Relaxed structures from a DFT study of Al on Ti's site next to a vacancy of O in TiO2 (I41/amd)

They can include metastable forms and reference structures, such as a clean host or a free molecule. Learned potentials proposed many of the starting structures, and made any amorphous part.

A periodic cell (AlO107Ti53, charge +1), relaxed in r2SCAN:
161
Lattice="-3.7774 7.5549 9.5809 -7.5549 3.7774 -9.5809 -13.221 -1.8887 4.7904" pbc="T T T"
Ti -9.442 3.802 -7.147
O -11.335 3.759 -6.77
O -7.549 3.803 -6.758
O -13.227 3.764 -5.195
O -9.445 3.772 -5.184
Ti -11.345 3.743 -4.797
Ti -15.112 3.779 -4.782
Ti -7.548 3.774 -4.773
O -18.896 1.89 -4.358
O -15.128 1.879 -4.384
O -11.336 1.871 -4.39
O -7.556 1.887 -4.378
O -3.77 1.878 -4.375
O -11.334 5.665 -4.405
O -7.56 5.668 -4.374
O -18.869 3.777 -2.776
O -15.126 3.77 -2.802
O -11.335 3.752 -2.818
O -7.549 3.77 -2.799
O -11.327 7.465 -2.772
Ti -11.319 1.85 -2.406
Ti -18.888 1.885 -2.369
Ti -15.121 1.858 -2.418
Ti -7.545 1.885 -2.389
Ti -3.771 1.873 -2.386
Ti -11.317 5.608 -2.364
Ti -15.123 5.657 -2.405
Ti -7.557 5.665 -2.398
O -16.986 1.877 -1.969
O -13.224 1.933 -1.998
O -9.455 1.886 -1.975
O -5.663 1.889 -1.978
O -13.228 5.65 -1.984
O -9.439 5.615 -1.977
O -17.001 5.68 -1.987
O -15.074 1.795 -0.389
O -11.366 1.794 -0.396
O -18.876 1.878 -0.389
O -7.561 1.882 -0.401
O -3.779 1.877 -0.399
O -7.555 5.646 -0.407
O -18.887 5.661 -0.396
O -15.114 5.69 -0.41
O -11.332 5.679 -0.408
O -11.33 9.39 -0.429
Ti -13.224 2.104 -0.059
Ti -16.984 1.873 0.013
Ti -9.449 1.871 0.007
Ti -5.67 1.888 0.01
Ti -1.909 1.903 0.034
Ti -20.777 5.675 0.017
Ti -16.999 5.671 0.004
Ti -9.436 5.659 0.011
Ti -5.676 5.657 -0.009
Ti -13.238 5.785 -0.043
Ti -13.199 9.505 0
Ti -9.466 9.455 0.017
O -13.222 3.835 0.349
O -9.44 -0.012 0.411
O -5.66 -0.002 0.413
O -1.862 0.018 0.437
O -16.962 3.767 0.402
O -9.469 3.759 0.413
O -5.652 3.771 0.413
O -9.436 7.546 0.409
O -16.989 7.562 0.401
O -13.232 7.591 0.406
O -13.213 1.952 1.924
O -16.981 1.879 1.993
O -9.467 1.874 1.992
O -5.649 1.891 1.998
O -1.924 1.905 2.023
O -20.824 5.668 2
O -17.01 5.666 1.978
O -13.224 5.693 1.973
O -9.435 5.653 1.989
O -5.7 5.663 1.965
O -17.002 9.444 1.982
O -9.473 9.446 1.992
O -13.201 9.462 2
Ti -9.45 -0.018 2.404
Ti -5.675 -0.008 2.393
Ti -17 3.777 2.381
Ti -9.432 3.761 2.397
Ti -5.655 3.78 2.401
Ti -13.21 3.898 2.448
Ti -9.46 7.546 2.384
Ti -20.888 7.564 2.397
Ti -17.045 7.565 2.382
Ti -13.232 7.611 2.421
Ti -13.217 0.249 2.496
O -15.094 -0.022 2.845
O -11.349 -0.036 2.844
O -7.562 0 2.806
O -18.888 3.774 2.792
O -15.105 3.781 2.794
O -11.329 3.786 2.803
O -7.546 3.758 2.816
O -3.78 3.838 2.841
O -11.338 7.547 2.804
O -22.737 7.617 2.779
O -18.908 7.559 2.794
O -15.118 7.562 2.799
O -7.575 7.577 2.78
O -13.222 0.024 4.441
O -9.443 0.001 4.392
O -16.999 3.779 4.375
O -13.217 3.792 4.365
O -9.44 3.767 4.388
O -5.651 3.824 4.406
O -17.016 7.548 4.372
O -20.816 7.556 4.359
O -13.225 7.561 4.379
O -9.445 7.552 4.376
Ti -18.906 7.546 4.743
Ti -11.317 -0.007 4.83
Ti -15.135 3.772 4.784
Ti -11.307 3.775 4.805
Ti -7.544 3.79 4.803
Ti -15.131 7.535 4.757
Ti -11.325 7.554 4.791
Ti -7.559 7.552 4.78
Ti -3.782 3.726 4.853
O -15.121 1.893 5.211
O -11.337 1.89 5.212
O -7.546 1.889 5.203
O -18.912 5.664 5.168
O -15.101 5.662 5.174
O -11.319 5.665 5.198
O -7.561 5.668 5.198
O -3.78 5.779 5.5
O -15.076 3.779 6.762
O -11.332 3.778 6.781
O -7.515 3.783 6.783
O -18.875 7.546 6.762
O -15.132 7.544 6.766
O -11.317 7.559 6.776
O -7.542 7.558 6.771
Ti -15.12 1.909 7.214
Ti -11.34 1.892 7.201
Ti -18.929 5.664 7.151
Ti -15.044 5.663 7.166
Ti -11.274 5.672 7.183
Ti -7.456 5.67 7.187
Al -3.776 5.384 7.31
O -16.998 5.609 7.544
O -13.23 1.881 7.616
O -13.192 5.689 7.574
O -9.415 5.667 7.593
O -5.594 5.733 7.576
O -18.908 5.614 9.116
O -15.084 5.614 9.12
O -15.128 1.941 9.201
O -11.313 5.664 9.166
O -7.516 5.685 9.154
Ti -17 5.501 9.435
Ti -13.206 5.66 9.567
Ti -9.427 5.669 9.558
O -13.208 3.779 9.99
O -17 7.036 10.429
O -13.235 5.668 11.561
